Relaxed structures: Lu2ZrO5

Films of Lu2ZrO5 were cut with (001), (010) or (110) faces. Each has the bulk's composition, and bare surfaces. Indices refer to the conventional cell of the ordered crystal (Cmcm). The in-plane lattice was held at the bulk's, and all atoms relaxed.

Lu2ZrO5 (Cmcm), relaxed in r2SCAN+D3(BJ)-ATM:
{"group": "Cmcm", "cell": {"a": 4.053, "b": 10.92, "c": 10.754}, "sites": [["Lu", "8f", 0, 0.1396, 0.5642], ["O", "4c", 0, 0.2554, 0.75], ["O", "8f", 0, 0.0481, 0.1182], ["O", "8f", 0, 0.295, 0.0827], ["Zr", "4c", 0, 0.18, 0.25]]}

The (001) surface of Lu2ZrO5 (Cmcm), 10.7 Å film, relaxed in r2SCAN+D3(BJ)-ATM:
16
Lattice="5.8237 -0.0016 0 -1.409 3.7998 0 0 0 22.3485" pbc="T T F"
Lu 1.414 0.524 6.744
O 1.309 2.647 6.689
O 3.981 3.637 7.097
Zr 2.624 3.134 8.411
O 2.62 0.972 8.472
O 3.931 3.619 9.896
O 1.403 2.681 10.261
Lu 1.439 0.534 10.522
Lu 2.976 3.265 11.827
O 3.011 1.117 12.087
O 0.484 0.179 12.452
Zr 1.791 0.664 13.938
O 1.794 2.826 13.877
O 0.434 0.161 15.251
Lu 3.001 3.274 15.604
O 3.105 1.151 15.66

The (010) surface of Lu2ZrO5 (Cmcm), 10.9 Å film, relaxed in HSE06:
32
Lattice="10.7701 0 0 0 4.0619 0 0 0 22.8579" pbc="T T F"
O 6.567 0 6.522
O 9.588 0 6.522
Lu 0.544 0 7.607
Lu 4.841 0 7.607
Zr 8.078 0 7.711
O 0.922 2.031 8.153
O 4.463 2.031 8.153
O 8.078 2.031 8.597
O 2.693 0 8.736
O 6.21 0 9.226
O 9.945 0 9.226
Zr 2.693 2.031 9.427
Lu 6.137 2.031 9.933
Lu 10.018 2.031 9.933
O 1.271 2.031 10.864
O 4.114 2.031 10.864
O 6.656 2.031 11.994
O 9.499 2.031 11.994
Lu 0.752 2.031 12.925
Lu 4.633 2.031 12.925
Zr 8.078 2.031 13.43
O 0.825 0 13.632
O 4.56 0 13.632
O 8.078 0 14.122
O 2.693 2.031 14.26
O 6.307 2.031 14.705
O 9.848 2.031 14.705
Zr 2.693 0 15.147
Lu 5.929 0 15.251
Lu 10.226 0 15.251
O 1.182 0 16.336
O 4.203 0 16.336

The (010) surface of Lu2ZrO5 (Cmcm), 10.9 Å film, relaxed in PBEsol:
32
Lattice="10.7171 0 0 0 4.0434 0 0 0 22.8579" pbc="T T F"
O 6.53 0 6.532
O 9.545 0 6.532
Lu 0.535 0 7.629
Lu 4.824 0 7.629
Zr 8.038 0 7.737
O 0.897 2.022 8.176
O 4.462 2.022 8.176
O 8.038 2.022 8.619
O 2.679 0 8.727
O 6.177 0 9.241
O 9.898 0 9.241
Zr 2.679 2.022 9.426
Lu 6.101 2.022 9.939
Lu 9.974 2.022 9.939
O 1.264 2.022 10.873
O 4.095 2.022 10.873
O 6.622 2.022 11.985
O 9.453 2.022 11.985
Lu 0.743 2.022 12.919
Lu 4.616 2.022 12.919
Zr 8.038 2.022 13.432
O 0.819 0 13.617
O 4.54 0 13.617
O 8.038 0 14.131
O 2.679 2.022 14.238
O 6.255 2.022 14.682
O 9.82 2.022 14.682
Zr 2.679 0 15.121
Lu 5.894 0 15.229
Lu 10.182 0 15.229
O 1.172 0 16.326
O 4.187 0 16.326

The (010) surface of Lu2ZrO5 (Cmcm), 10.9 Å film, relaxed in r2SCAN:
32
Lattice="10.7726 0 0 0 4.0593 0 0 0 22.8579" pbc="T T F"
O 6.563 0 6.523
O 9.596 0 6.523
Lu 0.541 0 7.615
Lu 4.845 0 7.615
Zr 8.079 0 7.72
O 0.907 2.03 8.159
O 4.479 2.03 8.159
O 8.079 2.03 8.613
O 2.693 0 8.724
O 6.205 0 9.237
O 9.954 0 9.237
Zr 2.693 2.03 9.426
Lu 6.136 2.03 9.935
Lu 10.023 2.03 9.935
O 1.269 2.03 10.869
O 4.118 2.03 10.869
O 6.655 2.03 11.989
O 9.504 2.03 11.989
Lu 0.75 2.03 12.923
Lu 4.636 2.03 12.923
Zr 8.079 2.03 13.432
O 0.818 0 13.62
O 4.568 0 13.62
O 8.079 0 14.134
O 2.693 2.03 14.245
O 6.293 2.03 14.699
O 9.866 2.03 14.699
Zr 2.693 0 15.138
Lu 5.928 0 15.242
Lu 10.231 0 15.242
O 1.177 0 16.335
O 4.209 0 16.335

The (010) surface of Lu2ZrO5 (Cmcm), 10.9 Å film, relaxed in r2SCAN+D3(BJ)-ATM:
32
Lattice="10.7536 0 0 0 4.0526 0 0 0 22.8579" pbc="T T F"
O 6.551 0 6.524
O 9.579 0 6.524
Lu 0.542 0 7.617
Lu 4.835 0 7.617
Zr 8.065 0 7.723
O 0.905 2.026 8.163
O 4.472 2.026 8.163
O 8.065 2.026 8.615
O 2.688 0 8.727
O 6.195 0 9.238
O 9.935 0 9.238
Zr 2.688 2.026 9.429
Lu 6.126 2.026 9.937
Lu 10.004 2.026 9.937
O 1.267 2.026 10.871
O 4.11 2.026 10.871
O 6.643 2.026 11.987
O 9.487 2.026 11.987
Lu 0.749 2.026 12.921
Lu 4.627 2.026 12.921
Zr 8.065 2.026 13.429
O 0.818 0 13.619
O 4.559 0 13.619
O 8.065 0 14.131
O 2.688 2.026 14.242
O 6.282 2.026 14.695
O 9.849 2.026 14.695
Zr 2.688 0 15.135
Lu 5.919 0 15.241
Lu 10.212 0 15.241
O 1.174 0 16.334
O 4.203 0 16.334

The (110) surface of Lu2ZrO5 (Cmcm), 7.6 Å film, relaxed in HSE06:
32
Lattice="10.7701 0 0 0 5.8452 0 0 0 19.0254" pbc="T T F"
O 0.984 4.245 6.537
O 4.401 4.245 6.537
O 8.078 3.782 6.776
Lu 6.05 2.855 7.125
Lu 10.105 2.855 7.125
Zr 2.693 3.283 7.195
O 1.284 1.829 7.487
O 4.101 1.829 7.487
O 6.647 0.808 7.604
O 9.508 0.808 7.604
Zr 8.078 5.314 8.129
Lu 0.689 5.751 8.092
Lu 4.696 5.751 8.092
O 2.693 4.574 8.742
O 6.24 4.17 8.751
O 9.915 4.17 8.751
O 0.855 0.07 10.274
O 4.53 0.07 10.274
O 8.078 5.51 10.284
Lu 6.074 4.334 10.934
Lu 10.081 4.334 10.934
Zr 2.693 4.771 10.896
O 1.262 3.431 11.422
O 4.123 3.431 11.422
O 6.669 2.41 11.538
O 9.486 2.41 11.538
Zr 8.078 0.957 11.83
Lu 0.665 1.385 11.9
Lu 4.72 1.385 11.9
O 2.693 0.458 12.249
O 6.369 5.839 12.489
O 9.786 5.839 12.489

The (110) surface of Lu2ZrO5 (Cmcm), 7.6 Å film, relaxed in PBEsol:
32
Lattice="10.7171 0 0 0 5.8148 0 0 0 19.0254" pbc="T T F"
O 0.962 4.233 6.537
O 4.397 4.233 6.537
O 8.038 3.744 6.787
Lu 6.017 2.841 7.141
Lu 10.058 2.841 7.141
Zr 2.679 3.28 7.192
O 1.279 1.818 7.494
O 4.08 1.818 7.494
O 6.613 0.805 7.615
O 9.463 0.805 7.615
Zr 8.038 5.274 8.142
Lu 0.681 5.722 8.094
Lu 4.677 5.722 8.094
O 2.679 4.57 8.736
O 6.2 4.135 8.764
O 9.876 4.135 8.764
O 0.841 0.082 10.262
O 4.517 0.082 10.262
O 8.038 5.462 10.289
Lu 6.04 4.311 10.931
Lu 10.036 4.311 10.931
Zr 2.679 4.758 10.883
O 1.255 3.412 11.41
O 4.104 3.412 11.41
O 6.637 2.4 11.531
O 9.438 2.4 11.531
Zr 8.038 0.938 11.833
Lu 0.659 1.377 11.884
Lu 4.7 1.377 11.884
O 2.679 0.473 12.238
O 6.32 5.8 12.489
O 9.756 5.8 12.489

The (110) surface of Lu2ZrO5 (Cmcm), 7.6 Å film, relaxed in r2SCAN:
32
Lattice="10.7726 0 0 0 5.8332 0 0 0 19.0254" pbc="T T F"
O 0.969 4.246 6.529
O 4.417 4.246 6.529
O 8.079 3.76 6.779
Lu 6.051 2.849 7.131
Lu 10.108 2.849 7.131
Zr 2.693 3.284 7.18
O 1.284 1.823 7.486
O 4.103 1.823 7.486
O 6.646 0.809 7.613
O 9.513 0.809 7.613
Zr 8.079 5.298 8.137
Lu 0.689 5.741 8.092
Lu 4.698 5.741 8.092
O 2.693 4.583 8.73
O 6.231 4.148 8.759
O 9.928 4.148 8.759
O 0.845 0.082 10.266
O 4.541 0.082 10.266
O 8.079 5.481 10.295
Lu 6.075 4.323 10.934
Lu 10.084 4.323 10.934
Zr 2.693 4.766 10.888
O 1.26 3.422 11.412
O 4.126 3.422 11.412
O 6.67 2.408 11.539
O 9.489 2.408 11.539
Zr 8.079 0.947 11.846
Lu 0.665 1.382 11.894
Lu 4.722 1.382 11.894
O 2.693 0.471 12.247
O 6.355 5.818 12.496
O 9.803 5.818 12.496

The (110) surface of Lu2ZrO5 (Cmcm), 7.6 Å film, relaxed in r2SCAN+D3(BJ)-ATM:
32
Lattice="10.7536 0 0 0 5.8237 0 0 0 19.0254" pbc="T T F"
O 0.966 4.241 6.528
O 4.411 4.241 6.528
O 8.065 3.754 6.777
Lu 6.041 2.844 7.131
Lu 10.089 2.844 7.131
Zr 2.688 3.28 7.178
O 1.282 1.821 7.489
O 4.095 1.821 7.489
O 6.635 0.809 7.617
O 9.495 0.809 7.617
Zr 8.065 5.287 8.141
Lu 0.688 5.732 8.094
Lu 4.689 5.732 8.094
O 2.688 4.577 8.729
O 6.22 4.139 8.76
O 9.91 4.139 8.76
O 0.844 0.084 10.266
O 4.533 0.084 10.266
O 8.065 5.47 10.296
Lu 6.065 4.316 10.932
Lu 10.066 4.316 10.932
Zr 2.688 4.76 10.885
O 1.258 3.415 11.408
O 4.118 3.415 11.408
O 6.659 2.403 11.536
O 9.472 2.403 11.536
Zr 8.065 0.944 11.847
Lu 0.665 1.38 11.895
Lu 4.712 1.38 11.895
O 2.688 0.47 12.248
O 6.343 5.806 12.498
O 9.788 5.806 12.498
